Relaxed crystal structures

OsGe2 (C2/m), relaxed in r2SCAN:
{"group": "C2/m", "cell": {"a": 8.995, "b": 3.112, "c": 7.711, "beta": 119.2}, "sites": [["Os", "4i", 0.1545, 0, 0.2012], ["Ge", "4i", 0.144, 0, 0.5321], ["Ge", "4i", 0.3987, 0, 0.1085]]}

CoGe2 (Cmce), relaxed in PBEsol:
{"group": "Cmce", "cell": {"a": 10.753, "b": 5.588, "c": 5.595}, "sites": [["Co", "8d", 0.1168, 0, 0], ["Ge", "8e", 0.25, 0.2519, 0.25], ["Ge", "8f", 0, 0.1587, 0.3412]]}

CaGe2 (R-3m), relaxed in r2SCAN:
{"group": "R-3m", "cell": {"a": 3.974, "c": 15.719}, "sites": [["Ca", "3a", 0, 0, 0], ["Ge", "6c", 0, 0, 0.2015]]}

CaGe2 (P-3m1), relaxed in r2SCAN:
{"group": "P-3m1", "cell": {"a": 4.011, "c": 4.952}, "sites": [["Ca", "1a", 0, 0, 0], ["Ge", "2d", "1/3", "2/3", 0.3958]]}
